Relaxed structures from a DFT study of a free-standing (001) film of 5 cation layers cut from antipolar orthorhombic (Pbca) ZrO2; indexed on a 10.1 × 5.3 × 5.1 Å cell, bare

They can include metastable forms, forms that only their symmetry keeps from distorting, and reference structures, such as a clean host or a free molecule. Many lattices were held, and may come from another functional. Learned potentials proposed many of the starting structures, and made any amorphous part.

A film (40 O and 20 Zr atoms), relaxed in r2SCAN+rVV10:
60
Lattice="5.2627 0 0 0 10.0684 0 0 0 26.5" pbc="T T F"
O 1.581 5.047 7.018
O 4.212 10.06 7.017
O 1.851 1.938 7.709
O 4.483 3.1 7.71
Zr 5.26 1.336 8.162
Zr 2.629 3.702 8.162
Zr 0.413 6.07 8.246
Zr 3.044 9.037 8.245
O 1.972 7.218 8.775
O 4.603 7.888 8.773
O 3.977 5.257 9.304
O 1.346 9.85 9.303
O 3.898 0.265 9.531
O 1.267 4.773 9.532
O 0.572 2.09 10.206
O 3.203 2.947 10.206
Zr 2.388 1.175 10.733
Zr 5.02 3.862 10.733
Zr 2.513 6.213 10.681
Zr 5.145 8.892 10.68
O 0.679 7.129 11.292
O 3.31 7.976 11.292
O 4.02 0.221 12
O 1.388 4.816 12.001
O 3.909 5.279 11.952
O 1.277 9.826 11.951
O 1.984 2.09 12.679
O 4.616 2.947 12.678
Zr 0.192 6.192 13.234
Zr 2.823 8.913 13.233
Zr 0.192 1.158 13.266
Zr 2.823 3.879 13.267
O 1.984 7.124 13.821
O 4.615 7.981 13.821
O 3.908 0.245 14.548
O 1.277 4.792 14.549
O 4.019 5.255 14.5
O 1.387 9.85 14.499
O 0.678 2.095 15.208
O 3.31 2.942 15.208
Zr 2.512 1.179 15.819
Zr 5.144 3.857 15.82
Zr 2.387 6.209 15.767
Zr 5.019 8.896 15.767
O 0.571 7.125 16.294
O 3.202 7.981 16.294
O 3.896 5.299 16.969
O 1.265 9.808 16.968
O 3.976 0.223 17.196
O 1.344 4.816 17.197
O 1.971 2.184 17.724
O 4.602 2.854 17.727
Zr 0.412 1.036 18.253
Zr 3.043 4.003 18.255
Zr 5.258 6.37 18.338
Zr 2.627 8.737 18.338
O 1.849 6.972 18.791
O 4.48 8.134 18.791
O 1.579 0.013 19.482
O 4.21 5.027 19.483

A film (40 O and 20 Zr atoms), relaxed in r2SCAN+rVV10:
60
Lattice="5.2627 0 0 0 10.0684 0 0 0 26.5" pbc="T T F"
O 4.198 5.125 7.005
O 1.569 9.997 7.006
O 1.438 2.92 7.449
O 4.07 2.133 7.45
Zr 0.476 1.334 8.058
Zr 3.107 3.718 8.058
Zr 0.007 6.157 8.276
Zr 2.639 8.963 8.276
O 1.905 7.143 8.659
O 4.536 7.978 8.659
O 3.85 0.217 9.399
O 1.218 4.834 9.399
O 3.96 5.249 9.535
O 1.329 9.87 9.535
O 0.739 2.153 10.076
O 3.369 2.898 10.077
Zr 2.393 6.18 10.664
Zr 5.025 8.941 10.665
Zr 2.492 1.181 10.757
Zr 5.123 3.868 10.756
O 0.581 7.142 11.253
O 3.212 7.978 11.252
O 3.997 0.226 11.993
O 1.366 4.824 11.991
O 3.863 5.272 12.006
O 1.232 9.847 12.006
O 1.989 2.127 12.662
O 4.62 2.923 12.662
Zr 0.135 6.213 13.226
Zr 2.767 8.903 13.226
Zr 0.205 1.155 13.285
Zr 2.836 3.896 13.284
O 1.953 7.127 13.816
O 4.584 7.989 13.817
O 3.896 0.249 14.541
O 1.264 4.798 14.542
O 4.012 5.268 14.531
O 1.382 9.848 14.531
O 0.687 2.103 15.213
O 3.319 2.944 15.213
Zr 2.514 1.18 15.829
Zr 5.145 3.865 15.83
Zr 2.37 6.212 15.772
Zr 5.002 8.903 15.772
O 0.557 7.133 16.301
O 3.188 7.983 16.3
O 3.886 5.304 16.982
O 1.254 9.812 16.981
O 3.969 0.226 17.2
O 1.337 4.822 17.2
O 1.967 2.19 17.736
O 4.597 2.858 17.737
Zr 0.409 1.042 18.265
Zr 3.039 4.008 18.265
Zr 5.247 6.376 18.347
Zr 2.616 8.739 18.347
O 1.839 6.975 18.799
O 4.47 8.14 18.799
O 1.575 0.017 19.494
O 4.207 5.03 19.495

A film (40 O and 20 Zr atoms), relaxed in r2SCAN+rVV10:
60
Lattice="5.2627 0 0 0 10.0684 0 0 0 26.8" pbc="T T F"
O 1.718 8.201 7.014
O 3.992 0.471 7.347
O 1.99 5.296 7.328
O 1.083 2.597 7.593
Zr 0.85 6.775 8.005
Zr 2.933 9.148 8.268
Zr 5.171 1.425 8.606
Zr 2.159 3.874 8.682
O 4.469 7.848 8.8
O 1.382 0.157 9.37
O 3.744 2.619 9.634
O 1.751 7.675 9.578
O 0.884 5.212 9.656
O 3.516 5.11 9.825
O 3.944 0.071 9.928
O 1.119 2.633 10.28
Zr 5.261 8.687 10.675
Zr 4.94 4.052 10.923
Zr 2.531 1.182 11.014
Zr 2.389 6.268 11.083
O 3.43 7.921 11.634
O 0.644 7.188 11.847
O 1.261 9.884 11.993
O 1.332 4.78 12.26
O 3.881 5.286 12.33
O 3.943 0.241 12.351
O 4.425 2.817 12.592
O 1.894 2.118 12.885
Zr 2.838 8.866 13.446
Zr 0.16 1.111 13.472
Zr 2.798 3.858 13.55
Zr 0.158 6.176 13.614
O 1.984 7.072 14.163
O 4.542 7.92 14.208
O 1.347 9.814 14.667
O 3.884 0.185 14.835
O 4.001 5.166 14.837
O 1.262 4.731 14.857
O 0.657 2.074 15.404
O 3.336 2.847 15.399
Zr 2.469 1.124 16.039
Zr 5.128 3.801 16.135
Zr 2.364 6.181 16.078
Zr 4.971 8.863 16.057
O 0.539 7.079 16.593
O 3.182 7.934 16.648
O 1.247 9.774 17.209
O 3.866 5.248 17.278
O 3.949 0.196 17.471
O 1.316 4.787 17.516
O 1.926 2.167 17.923
O 4.56 2.815 18.015
Zr 0.39 1.009 18.502
Zr 3.009 3.974 18.564
Zr 5.229 6.349 18.64
Zr 2.612 8.715 18.631
O 1.813 6.959 19.098
O 4.456 8.115 19.11
O 1.559 0.018 19.744
O 4.184 4.994 19.786
